Relaxed structures: Fm-3m Pt(111) on Fm-3m Li2O(111)

4 cells of Pt(111) on 3 of Li2O(111), with [1-10] along [1-21]; the film is strained by +0.4% and +0.4% in the plane and −0.4% along its normal. The learned potential PET-MAD placed the film on the substrate, for up to three pairs of terminations. DFT then relaxed up to 6 Å on each side of the interface, with the rest of the substrate held and the rest of the film rigid, and the same atoms of each slab alone.

The interface (Li42O21Pt24), relaxed in r2SCAN+rVV10:
87
Lattice="0 5.5906 0 -4.8416 -2.7953 0 0 0 44.8" pbc="T T F"
Li -4.84 -0.934 7.043
Li -3.226 1.861 7.043
Li -1.612 4.657 7.043
O -3.225 -0.001 7.67
O -4.839 2.794 7.67
O -1.611 2.794 7.67
Li -4.837 0.932 8.329
Li -1.61 0.932 8.329
Li -3.223 3.727 8.329
Li -3.227 -0.002 9.64
Li -1.614 2.793 9.64
Li 0 5.588 9.64
O -4.837 0.931 10.297
O -1.609 0.931 10.297
O -3.223 3.726 10.297
Li -4.84 -0.934 10.944
Li -3.227 1.862 10.944
Li -1.613 4.657 10.944
Li -3.228 -1.864 12.249
Li -1.614 0.932 12.249
Li 0 3.727 12.249
O -1.614 -0.932 12.908
O -3.228 1.863 12.908
O 0 1.864 12.908
Li -3.228 0 13.567
Li 0 0 13.567
Li -1.614 2.795 13.567
Li -1.614 -0.932 14.885
Li -3.228 1.863 14.885
Li 0 1.864 14.885
O -3.228 0 15.544
O 0 0 15.544
O -1.614 2.795 15.544
Li -3.228 -1.864 16.203
Li -1.614 0.932 16.203
Li 0 3.727 16.203
Li -3.228 0 17.52
Li 0 0 17.52
Li -1.614 2.795 17.52
O -3.228 -1.863 18.179
O -1.614 0.932 18.179
O 0 3.727 18.179
Li -1.614 -0.932 18.838
Li -3.228 1.863 18.838
Li 0 1.864 18.838
Li -3.229 -1.864 20.149
Li -1.615 0.929 20.149
Li -0.002 3.725 20.149
O -4.839 -0.931 20.801
O -1.621 -0.931 20.801
O -3.23 1.857 20.8
Li -4.84 2.793 21.45
Li -1.619 2.79 21.449
Li -3.232 0 21.457
Li -3.232 1.869 22.803
Li -0.021 1.855 22.794
Li -1.601 4.65 22.787
O -1.618 2.79 23.393
O -0.006 5.585 23.394
O -3.235 0.001 23.459
Li -3.228 -1.85 24.099
Li -1.619 0.909 24.12
Li -0.012 3.713 24.121
Pt -3.319 0.207 26.468
Pt -0.887 1.643 26.564
Pt -3.321 2.995 26.59
Pt -0.904 4.438 26.554
Pt -2.481 -1.114 28.827
Pt -0.059 0.287 28.846
Pt -2.471 1.667 28.835
Pt -0.041 3.088 28.823
Pt -4.048 -1.043 31.067
Pt -1.628 0.348 31.07
Pt -4.045 1.75 31.07
Pt -1.623 3.147 31.065
Pt -3.224 0.379 33.295
Pt -0.803 1.776 33.295
Pt -3.224 3.174 33.295
Pt -0.803 4.572 33.295
Pt -4.836 -2.415 35.532
Pt -2.415 -1.018 35.532
Pt -4.836 0.38 35.532
Pt -2.415 1.778 35.532
Pt -4.027 -1.014 37.81
Pt -1.606 0.384 37.81
Pt -4.027 1.782 37.81
Pt -1.606 3.179 37.81

The strained slab of Fm-3m Pt(111) alone (Pt24), relaxed in r2SCAN+rVV10:
24
Lattice="0 5.5906 0 -4.8416 -2.7953 0 0 0 25.6" pbc="T T F"
Pt -3.311 0.228 7.177
Pt -0.89 1.626 7.177
Pt -3.311 3.023 7.177
Pt -0.89 4.421 7.177
Pt -2.494 -1.159 9.457
Pt -0.073 0.238 9.457
Pt -2.494 1.636 9.457
Pt -0.073 3.034 9.457
Pt -4.085 -1.122 11.691
Pt -1.664 0.276 11.691
Pt -4.085 1.673 11.691
Pt -1.664 3.071 11.691
Pt -3.273 0.283 13.917
Pt -0.852 1.681 13.917
Pt -3.273 3.078 13.917
Pt -0.852 4.476 13.917
Pt -2.464 -1.113 16.154
Pt -0.043 0.284 16.154
Pt -2.464 1.682 16.154
Pt -0.043 3.08 16.154
Pt -4.076 -1.109 18.431
Pt -1.655 0.288 18.431
Pt -4.076 1.686 18.431
Pt -1.655 3.084 18.431
